Relaxed structures from a DFT study of one Hf atom on free-standing monolayer 1T-HfS2 with one S vacancy in the upper face

They can include metastable forms and reference structures, such as a clean host or a free molecule. Learned potentials proposed many of the starting structures, and made any amorphous part.

A slab (Hf17S31, net moment 2 μB), relaxed in r2SCAN+rVV10:
48
Lattice="14.5334 0 0 -7.2667 12.5863 0 0 0 17" pbc="T T F"
S -0.022 2.179 6.581
S -5.498 11.472 6.916
S 5.455 11.472 6.915
S 3.716 2.18 6.982
S 10.774 2.181 6.983
S -1.903 5.264 7.017
S 1.858 5.264 7.017
S 7.245 8.253 7.027
S 7.245 2.101 7.122
S 5.46 5.229 7.129
S 9.032 5.229 7.13
S -3.683 8.347 7.086
S 3.64 8.346 7.085
S -0.022 8.397 7.074
S -1.836 11.55 7.052
S 1.792 11.55 7.052
Hf 1.725 1.096 8.069
Hf 12.765 1.096 8.07
Hf -0.022 4.119 8.253
Hf 7.246 10.309 8.254
Hf 5.401 1.05 8.523
Hf 9.09 1.05 8.524
Hf 3.599 4.158 8.5
Hf 10.895 4.155 8.504
Hf -1.816 7.318 8.491
Hf 1.773 7.318 8.49
Hf -3.649 10.499 8.456
Hf -0.021 10.503 8.514
Hf 3.608 10.5 8.455
Hf 7.247 4.165 8.615
Hf 5.385 7.276 8.58
Hf 9.106 7.274 8.581
S 3.41 0.037 9.796
S 11.08 0.036 9.796
S 1.736 3.045 9.877
S 12.755 3.043 9.878
S -0.021 6.168 9.866
S -1.861 9.449 9.916
S 1.818 9.449 9.916
S 5.502 9.519 9.874
S 8.989 9.52 9.874
S 7.245 0 9.951
S 5.383 3.112 10.002
S 9.107 3.111 10.003
S -3.618 6.28 9.976
S 3.575 6.28 9.975
S 7.245 6.29 10.021
Hf -0.02 1.459 10.419

A slab (Hf17S31, net moment 2 μB), relaxed in r2SCAN+rVV10:
48
Lattice="14.5334 0 0 -7.2667 12.5863 0 0 0 17" pbc="T T F"
S -5.396 11.506 6.581
S -0.087 2.117 6.914
S 5.39 11.603 6.914
S 3.742 2.155 6.982
S 10.763 2.177 7.026
S -3.664 8.335 7.017
S 7.271 8.268 6.982
S -1.784 11.592 7.017
S 7.252 2.141 7.129
S 1.812 5.25 7.051
S 9.039 5.236 7.129
S -1.886 5.252 7.085
S 5.436 5.252 7.121
S -0.012 8.398 7.073
S 3.627 8.392 7.051
S 1.775 11.594 7.085
Hf 1.806 0.976 8.068
Hf 7.325 10.534 8.068
Hf 12.543 1.149 8.253
Hf -3.717 10.536 8.252
Hf 5.393 1.064 8.502
Hf -0.005 4.204 8.454
Hf 3.604 4.18 8.523
Hf 1.813 7.344 8.513
Hf -1.843 7.383 8.49
Hf 5.449 7.375 8.523
Hf 9.041 7.384 8.502
Hf -0.049 10.491 8.49
Hf 3.623 10.488 8.454
Hf 8.987 1.054 8.581
Hf 7.224 4.22 8.614
Hf 10.847 4.276 8.581
S 1.731 2.963 9.794
S 5.566 9.606 9.795
S 3.498 0.009 9.877
S 10.989 0.033 9.873
S 12.733 3.053 9.873
S -0.02 6.279 9.915
S -1.941 9.512 9.866
S 1.819 9.464 9.915
S 9.008 9.553 9.877
S 5.381 3.135 10.002
S 9.063 3.158 10.021
S -3.642 6.341 9.976
S 3.616 6.303 9.95
S 7.242 6.359 10.002
S -0.046 12.57 9.976
Hf -6.019 11.867 10.419

A slab (Hf17S31, net moment 2 μB), relaxed in r2SCAN+rVV10:
48
Lattice="14.5334 0 0 -7.2667 12.5863 0 0 0 17" pbc="T T F"
Hf 10.838 0.002 6.525
S 10.781 2.261 7.333
S 3.79 2.189 7.384
S 7.253 8.257 7.39
S 1.671 11.469 7.429
S 5.543 11.529 7.394
S 7.283 2.105 7.51
S 1.813 5.24 7.539
S -1.816 5.251 7.522
S 5.458 5.255 7.535
S 9.059 5.269 7.525
S -3.641 8.381 7.545
S -0.03 8.393 7.524
S 3.624 8.422 7.506
S -1.829 11.543 7.532
S -0.038 1.984 7.61
S -5.502 11.576 7.558
Hf 2.096 1.201 8.68
Hf 7.249 10.22 8.71
Hf 12.417 1.145 8.802
Hf 9.12 1.001 8.93
Hf 1.791 7.411 8.933
Hf 3.637 10.611 8.918
Hf 5.588 1.022 9
Hf -0.033 4.196 8.958
Hf 7.306 4.179 9.022
Hf 10.88 4.16 8.984
Hf 3.661 4.286 8.979
Hf -1.809 7.334 8.985
Hf 5.4 7.34 8.97
Hf 9.139 7.266 9.023
Hf -3.611 10.486 8.96
Hf 0.02 10.497 9.02
S 3.571 0.064 10.326
S 1.839 3.062 10.319
S 5.511 9.493 10.329
S 8.988 9.477 10.329
S 5.439 3.144 10.399
S 9.068 3.129 10.423
S 12.7 3.103 10.377
S 0.007 6.274 10.399
S 3.622 6.319 10.42
S 7.246 6.311 10.404
S 10.906 6.275 10.448
S -1.845 9.446 10.425
S 1.85 9.441 10.403
S 7.28 0.002 10.463
S 10.94 0.026 10.475

A slab (Hf17S31, net moment 2 μB), relaxed in r2SCAN+rVV10:
48
Lattice="14.5334 0 0 -7.2667 12.5863 0 0 0 17" pbc="T T F"
Hf -0.002 4.173 6.512
S -0.003 1.941 7.39
S 3.745 2.206 7.415
S 10.785 2.205 7.417
S 7.265 8.214 7.425
S 7.265 2.126 7.518
S -1.885 5.302 7.489
S 1.881 5.303 7.489
S -3.643 8.38 7.548
S -0.002 8.377 7.535
S 3.64 8.38 7.548
S -1.819 11.556 7.495
S 1.814 11.556 7.496
S 5.459 5.242 7.552
S 9.071 5.242 7.553
S -5.524 11.585 7.561
S 5.52 11.586 7.563
Hf 7.265 10.185 8.713
Hf 2.082 1.179 8.757
Hf 12.448 1.179 8.76
Hf -3.627 10.485 8.938
Hf -0.002 10.494 8.937
Hf 3.623 10.485 8.938
Hf 5.517 1.04 8.983
Hf 9.012 1.039 8.984
Hf 3.699 4.209 9.048
Hf 7.264 4.188 9.036
Hf 10.829 4.209 9.05
Hf 5.402 7.278 9.029
Hf 9.128 7.277 9.029
Hf -1.792 7.407 9.023
Hf 1.788 7.406 9.023
Hf -0.002 4.18 9.224
S 3.583 0.042 10.354
S 10.945 0.042 10.355
S 1.87 3.017 10.427
S 12.659 3.017 10.43
S -3.617 6.296 10.448
S 3.613 6.296 10.447
S -1.831 9.483 10.436
S 1.826 9.483 10.436
S 5.528 9.49 10.362
S 9.001 9.491 10.361
S -0.002 12.569 10.423
S 5.449 3.121 10.477
S 9.079 3.121 10.478
S 7.265 6.295 10.46
S -0.002 6.351 10.488

A slab (Hf17S31, net moment 2 μB), relaxed in r2SCAN+rVV10:
48
Lattice="14.5334 0 0 -7.2667 12.5863 0 0 0 17" pbc="T T F"
Hf 14.531 0.001 6.612
S -0.002 2.289 7.3
S -5.288 11.444 7.301
S 5.283 11.443 7.3
S 3.682 2.128 7.361
S 10.848 2.128 7.361
S 7.264 8.334 7.361
S 7.264 2.102 7.495
S 5.451 5.244 7.496
S 9.078 5.244 7.495
S -1.835 5.28 7.484
S 1.831 5.28 7.484
S -3.614 8.36 7.484
S -0.002 8.392 7.519
S 3.61 8.36 7.484
S -1.781 11.536 7.484
S 1.776 11.535 7.484
Hf 1.913 1.107 8.677
Hf 12.616 1.107 8.678
Hf 7.264 10.376 8.678
Hf 5.46 1.023 8.926
Hf 9.069 1.022 8.925
Hf -0.002 4.198 8.904
Hf 3.614 4.221 8.926
Hf 10.916 4.221 8.925
Hf 5.418 7.346 8.927
Hf 9.111 7.346 8.926
Hf -3.634 10.489 8.904
Hf 3.629 10.488 8.905
Hf 7.265 4.197 8.961
Hf -1.809 7.348 8.96
Hf 1.805 7.349 8.961
Hf -0.002 10.479 8.96
S 3.538 0.046 10.293
S 10.991 0.046 10.293
S 1.807 3.045 10.294
S 12.722 3.045 10.293
S 5.533 9.499 10.294
S 8.996 9.499 10.294
S 7.265 0.016 10.377
S 5.43 3.137 10.353
S 9.1 3.137 10.353
S -0.002 6.266 10.388
S 3.644 6.287 10.378
S 7.265 6.315 10.353
S 10.885 6.287 10.377
S -1.843 9.455 10.388
S 1.839 9.455 10.388

A slab (Hf17S31, net moment 2 μB), relaxed in r2SCAN+rVV10:
48
Lattice="14.5334 0 0 -7.2667 12.5863 0 0 0 17" pbc="T T F"
S 3.924 2.277 6.487
S -5.502 11.297 6.624
S -1.783 5.241 6.674
S 1.972 5.335 6.746
S -1.696 11.47 6.687
S -0.017 2.071 6.819
S 7.306 2.195 6.777
S 9.073 5.275 6.832
S -3.635 8.29 6.751
S 0.102 8.384 6.815
S 5.576 5.326 6.934
S 7.223 8.447 6.979
S 10.824 1.981 7.051
S 3.763 8.598 7.123
S 1.995 11.427 7.078
Hf 2.173 0.944 7.534
Hf 0.123 4.334 8.038
Hf 5.525 1.009 8.096
Hf 10.932 4.255 8.108
Hf -3.532 10.437 8.064
Hf 3.708 4.133 8.189
Hf -1.745 7.345 8.171
Hf 8.767 0.924 8.335
Hf 9.139 7.313 8.321
Hf 1.926 7.373 8.298
Hf 0.019 10.432 8.303
Hf 7.295 4.167 8.362
Hf 7.383 10.405 8.412
S 5.594 12.193 8.385
Hf 5.47 7.313 8.512
Hf 3.596 10.539 8.888
Hf -0.15 1.445 9.17
Hf 11.383 1.353 9.358
S 1.867 2.918 9.429
S -3.74 12.579 9.371
S 0.036 6.243 9.637
S -1.866 9.377 9.641
S 5.466 3.054 9.674
S -1.679 3.349 9.729
S -3.553 6.272 9.658
S -5.334 9.502 9.74
S 9.249 3.067 9.751
S 3.62 6.186 9.764
S 7.395 6.239 9.821
S -0.29 12.475 9.77
S 1.675 9.286 9.912
S 5.618 9.346 9.993
S 2.83 12.281 10.514

A slab (Hf17S31), relaxed in r2SCAN+rVV10:
48
Lattice="14.5334 0 0 -7.2667 12.5863 0 0 0 17" pbc="T T F"
S 11.243 2.189 6.242
S 0.713 2.662 6.231
S -1.612 5.417 6.714
S 4.112 2.257 6.889
S 9.057 5.217 6.921
Hf 13.437 1.252 7.002
S -3.595 8.462 7.019
S 2.161 5.499 7.052
S 7.207 8.323 7.09
S -6.352 12.045 7.059
S 5.633 5.288 7.198
S 0.191 8.536 7.266
S -1.709 11.481 7.298
S 3.698 8.585 7.534
S 7.458 1.849 7.607
S 5.145 11.66 7.716
Hf 11.081 4.259 7.935
S 1.856 11.81 7.91
Hf 2.177 1.414 7.962
Hf 0.25 4.299 8.117
Hf -1.718 7.289 8.369
Hf 10.984 1.061 8.485
Hf 9.172 7.255 8.46
Hf 7.173 10.224 8.499
Hf 7.351 4.148 8.614
Hf 3.83 4.275 8.619
Hf -3.446 10.33 8.646
Hf 5.362 1.034 8.746
Hf 1.91 7.316 8.751
Hf 5.499 7.255 8.795
Hf -0.028 10.424 8.888
S 13.006 2.57 9.064
Hf 3.549 10.393 9.345
S 1.807 3.091 9.689
S 9.637 3.064 9.703
S -3.473 6.072 9.715
S -4.023 12.573 9.682
Hf 8.48 0.855 9.756
S -0.022 6.106 9.854
S 9.051 9.47 9.861
S 7.495 6.225 10.066
S -1.909 9.212 10.115
S 5.565 3.167 10.151
S 3.706 6.218 10.222
S 5.645 9.42 10.31
S 1.67 9.252 10.441
S -0.686 12.291 10.628
S 3.332 12.493 10.769

A slab (Hf17S31, net moment 2 μB), relaxed in r2SCAN+rVV10:
48
Lattice="14.5334 0 0 -7.2667 12.5863 0 0 0 17" pbc="T T F"
S 5.371 11.491 6.581
S 0.06 2.1 6.91
S -5.418 11.587 6.911
S 10.766 2.141 6.979
S 3.745 2.162 7.019
S -1.84 5.234 7.046
S 3.639 8.321 7.013
S 7.237 8.254 6.98
S -3.653 8.376 7.046
S 1.759 11.577 7.013
S 7.256 2.127 7.124
S 1.86 5.237 7.079
S 5.47 5.222 7.125
S 9.071 5.238 7.118
S -0.014 8.383 7.066
S -1.802 11.579 7.079
Hf 12.701 0.962 8.066
Hf 7.183 10.518 8.069
Hf 1.966 1.135 8.247
Hf 3.691 10.521 8.252
Hf -0.021 4.19 8.448
Hf -3.649 10.474 8.449
Hf 9.115 1.049 8.499
Hf 10.903 4.166 8.52
Hf -1.839 7.329 8.507
Hf 1.817 7.369 8.483
Hf 5.466 7.369 8.5
Hf 9.059 7.36 8.52
Hf 0.024 10.476 8.483
Hf 5.521 1.039 8.574
Hf 7.283 4.205 8.611
Hf 3.66 4.262 8.574
S 12.777 2.949 9.79
S 8.943 9.59 9.792
S 3.519 0.018 9.867
S 1.775 3.039 9.867
S -0.006 6.264 9.909
S 10.892 6.289 9.946
S -1.845 9.449 9.909
S 1.913 9.496 9.862
S 5.498 9.537 9.876
S 3.74 12.581 9.874
S 5.443 3.143 10.015
S 9.126 3.12 9.999
S 3.615 6.326 9.971
S 7.265 6.344 9.999
S 0.019 12.555 9.97
Hf 5.989 11.851 10.419

A slab (Hf17S31, net moment 2 μB), relaxed in r2SCAN+rVV10:
48
Lattice="14.5334 0 0 -7.2667 12.5863 0 0 0 17" pbc="T T F"
S 5.374 11.034 6.695
S 10.643 2.337 6.974
S -5.372 11.464 6.969
S 3.774 2.213 7.214
S 7.25 8.246 7.199
S -3.629 8.335 7.219
S -1.74 11.604 7.21
S 1.883 11.608 7.231
S 7.255 2.145 7.302
S -1.774 5.29 7.279
S 9.003 5.267 7.317
S 3.637 8.268 7.289
S 0.059 8.389 7.294
S 5.379 5.211 7.42
S 1.812 5.257 7.396
Hf 12.398 0.712 7.457
S -0.143 2.133 7.46
Hf 1.971 0.948 8.315
Hf 7.274 10.428 8.331
Hf -3.582 10.471 8.532
Hf 3.655 10.391 8.585
Hf 0.046 10.522 8.639
Hf 9.093 1.145 8.672
Hf 10.925 4.271 8.69
Hf 9.066 7.341 8.725
Hf -1.816 7.391 8.692
Hf 5.486 1.079 8.761
Hf 7.236 4.23 8.813
Hf 1.812 7.326 8.809
Hf 5.413 7.279 8.802
Hf 3.511 4.096 8.87
Hf -0.035 4.364 8.891
S 11.442 0.166 9.674
Hf -0.615 1.375 9.851
S -5.523 9.584 9.956
S 5.559 9.601 10.01
S -3.752 12.545 10
S 7.35 0.009 10.121
S 1.623 2.836 10.098
S -3.628 6.363 10.141
S -1.819 9.523 10.068
S 1.883 9.534 10.117
S 9.134 3.121 10.16
S 7.282 6.316 10.24
S 5.431 3.088 10.259
S -1.935 3.387 10.295
S 3.628 6.293 10.277
S -0.024 6.404 10.305

A slab (Hf17S31), relaxed in r2SCAN+rVV10:
48
Lattice="14.5334 0 0 -7.2667 12.5863 0 0 0 17" pbc="T T F"
S 10.658 2.518 6.308
S 0.831 2.552 6.413
S -1.746 5.362 7.02
S 8.931 5.27 7.249
S 3.99 2.267 7.265
S 2.051 5.42 7.259
S 7.222 8.248 7.283
S -3.677 8.461 7.31
S 5.544 5.282 7.443
S 0.068 8.52 7.397
Hf -0.393 0.881 7.525
S 3.646 8.473 7.544
S 5.367 11.419 7.469
S -1.81 11.594 7.51
S -5.683 11.695 7.495
S 7.363 1.977 7.738
S 1.859 11.742 7.749
Hf 11.169 0.833 7.905
Hf 10.928 4.062 8.192
Hf 0.118 4.129 8.255
Hf 2.232 1.283 8.638
Hf -1.81 7.294 8.62
Hf 7.229 10.154 8.642
Hf 9.183 7.226 8.784
Hf 1.771 7.321 8.845
Hf 7.307 4.186 8.93
Hf 3.702 4.258 8.851
Hf 5.413 7.258 8.936
Hf -3.636 10.491 8.856
Hf 5.379 1.117 9.047
S 12.849 2.421 9.024
Hf -0.063 10.517 8.954
Hf 3.582 10.389 9.178
Hf 8.757 1.002 9.596
S 1.727 3.225 10.042
S -0.061 6.088 10.008
S 11.006 6.1 9.998
S 9.355 3.315 10.185
S -1.902 9.337 10.226
S 9.024 9.399 10.175
S 7.345 6.326 10.306
S -3.772 12.545 10.316
S 10.91 0.029 10.386
S 5.468 3.25 10.407
S 3.611 6.31 10.361
S 1.723 9.366 10.421
S 5.581 9.448 10.373
S -0.314 12.412 10.692

A slab (Hf17S31, net moment 2 μB), relaxed in r2SCAN+rVV10:
48
Lattice="14.5334 0 0 -7.2667 12.5863 0 0 0 17" pbc="T T F"
S 3.879 2.236 6.914
S 10.649 2.236 6.914
S -5.398 11.408 6.905
S 5.393 11.408 6.905
S 7.264 2.134 7.111
S -1.784 5.28 7.119
S 1.778 5.28 7.118
S 5.472 5.311 7.128
S 9.056 5.311 7.128
S -3.635 8.334 7.127
S 3.629 8.334 7.127
S -0.003 8.368 7.135
S 7.264 8.381 7.122
S -1.794 11.569 7.08
S 1.788 11.569 7.079
S -0.003 2.026 7.406
Hf 2.135 0.962 8.057
Hf 12.392 0.963 8.058
Hf 7.264 10.492 8.418
Hf 3.612 4.188 8.514
Hf 10.916 4.188 8.515
Hf -3.58 10.452 8.47
Hf -0.003 10.473 8.493
Hf 3.575 10.453 8.469
Hf 5.513 1.101 8.568
Hf 9.015 1.101 8.568
Hf -0.003 4.292 8.647
Hf 7.264 4.251 8.573
Hf -1.832 7.319 8.581
Hf 1.826 7.32 8.581
Hf 5.44 7.336 8.608
Hf 9.087 7.335 8.608
S 3.545 0.014 9.859
S 10.981 0.013 9.859
S 1.902 2.985 9.882
S 12.625 2.985 9.882
S -5.489 9.563 9.929
S 5.483 9.563 9.928
Hf -0.002 1.435 10.011
S 5.448 3.158 9.996
S 9.079 3.158 9.996
S 3.632 6.293 10.029
S 7.264 6.308 10.05
S 10.895 6.292 10.029
S -1.821 9.474 9.97
S 1.816 9.474 9.969
S -0.003 12.579 9.995
S -0.003 6.299 10.095

A slab (Hf17S31, net moment 2 μB), relaxed in r2SCAN+rVV10:
48
Lattice="14.5334 0 0 -7.2667 12.5863 0 0 0 17" pbc="T T F"
S -0.063 2.421 6.242
S 4.269 2.371 6.668
S -1.925 5.395 6.823
S 2.058 5.423 6.856
S 7.412 2.275 7.099
S -0.018 8.488 7.093
S 10.741 1.963 7.206
S 5.67 5.37 7.226
S 9.063 5.37 7.184
S -3.758 8.528 7.32
S -2.087 11.597 7.322
S 7.232 8.402 7.377
S 3.749 8.569 7.412
S 1.864 11.432 7.405
S -5.867 11.678 7.584
Hf 0.095 4.343 7.884
Hf 2.95 0.913 8.031
Hf -0.052 1.232 8.223
S 5.46 11.981 8.241
Hf 3.779 4.153 8.306
Hf 10.931 4.231 8.301
Hf -1.756 7.368 8.46
Hf 1.819 7.378 8.483
Hf 8.708 0.924 8.732
Hf 5.778 1.135 8.677
Hf 7.358 4.099 8.744
Hf -0.093 10.554 8.692
Hf 9.122 7.241 8.812
Hf 5.387 7.237 8.861
Hf 7.182 10.18 8.926
Hf -3.616 10.419 8.96
Hf 3.451 10.496 9.142
S 1.788 2.756 9.235
Hf 11.53 1.269 9.363
S -1.389 3.068 9.584
S 0.017 6.116 9.736
S 9.401 3.067 10.034
S 5.411 3.233 10.03
S -3.505 6.135 9.971
S 3.505 6.128 9.994
S -1.846 9.262 10.147
S 3.716 0.073 10.15
S 7.325 6.247 10.223
S 1.598 9.26 10.183
S 9.019 9.417 10.348
S -0.17 12.383 10.33
S 5.391 9.311 10.392
S 3.019 12.331 10.758

A slab (Hf17S31, net moment 2 μB), relaxed in r2SCAN+rVV10:
48
Lattice="14.5334 0 0 -7.2667 12.5863 0 0 0 17" pbc="T T F"
S 0.425 2.688 6.264
S 10.124 2.34 6.957
S -1.847 5.322 7.225
S 2.097 5.319 7.355
S 7.3 8.235 7.445
S 8.975 5.304 7.475
S -3.662 8.48 7.53
S 0.059 8.476 7.451
S 5.554 11.403 7.497
Hf -0.189 0.908 7.628
S 7.07 2.156 7.624
S 5.517 5.279 7.594
S 3.704 8.434 7.593
S 3.767 2.128 7.685
S -1.832 11.621 7.669
S 1.964 11.637 7.67
S -5.53 11.775 7.847
Hf 11.397 0.713 8.161
Hf 0.117 4.114 8.322
Hf 10.909 4.052 8.542
Hf -1.778 7.312 8.779
Hf 7.313 10.159 8.777
Hf 1.775 7.299 8.859
Hf 9.241 7.25 9.007
Hf -0.008 10.518 8.988
Hf 7.313 4.217 9.088
Hf 3.722 4.275 9.053
Hf 5.449 7.28 9.062
Hf -3.588 10.545 9.118
Hf 8.777 1.167 9.182
S 12.933 2.392 9.153
Hf 3.593 10.345 9.219
Hf 5.578 1.118 9.278
Hf 2.259 1.238 9.28
S -0.015 6.094 10.098
S -3.495 6.11 10.231
S 1.697 3.348 10.306
S 9.272 3.263 10.385
S -1.772 9.337 10.368
S 9.051 9.399 10.396
S 3.559 12.573 10.424
S 7.329 6.33 10.471
S 3.611 6.357 10.454
S 1.772 9.319 10.458
S 5.607 9.479 10.459
S 5.452 3.252 10.603
S -0.034 12.41 10.618
S -3.557 12.485 10.736

A slab (Hf17S31, net moment 2 μB), relaxed in r2SCAN+rVV10:
48
Lattice="14.5334 0 0 -7.2667 12.5863 0 0 0 17" pbc="T T F"
Hf 10.883 0.002 6.706
S 0.141 2.232 7.05
S 5.673 11.48 7.147
S 3.769 2.174 7.198
S 7.256 2.173 7.234
S 10.953 2.345 7.17
S 3.681 8.311 7.173
S 1.626 11.428 7.239
S -1.8 5.334 7.326
S 1.902 5.289 7.275
S 5.506 5.255 7.32
S 7.338 8.326 7.269
S -0.015 8.409 7.348
S -5.385 11.531 7.278
S 9.13 5.309 7.368
S -3.604 8.411 7.377
S -1.808 11.54 7.354
Hf 1.982 1.155 8.462
Hf 12.937 1.296 8.478
Hf 3.668 10.255 8.648
Hf 7.342 10.357 8.585
Hf 8.931 1.184 8.718
Hf 0.072 4.322 8.674
Hf 1.823 7.357 8.733
Hf 5.479 1.055 8.766
Hf 3.695 4.244 8.779
Hf 7.31 4.261 8.803
Hf 10.969 4.253 8.8
Hf 5.495 7.315 8.768
Hf 9.165 7.337 8.85
Hf -1.781 7.388 8.825
Hf -3.603 10.529 8.802
Hf -0.001 10.486 8.842
S 11.024 0.034 9.495
S 3.559 0.109 10.148
S -1.669 3.125 10.129
S 1.827 3.09 10.068
S 5.526 9.48 10.134
S 7.278 0.057 10.229
S 5.476 3.173 10.196
S 9.115 3.17 10.212
S 0.071 6.291 10.22
S 3.665 6.313 10.198
S 1.892 9.431 10.2
S -5.488 9.519 10.212
S -3.583 6.309 10.294
S 7.285 6.323 10.257
S -1.821 9.471 10.279
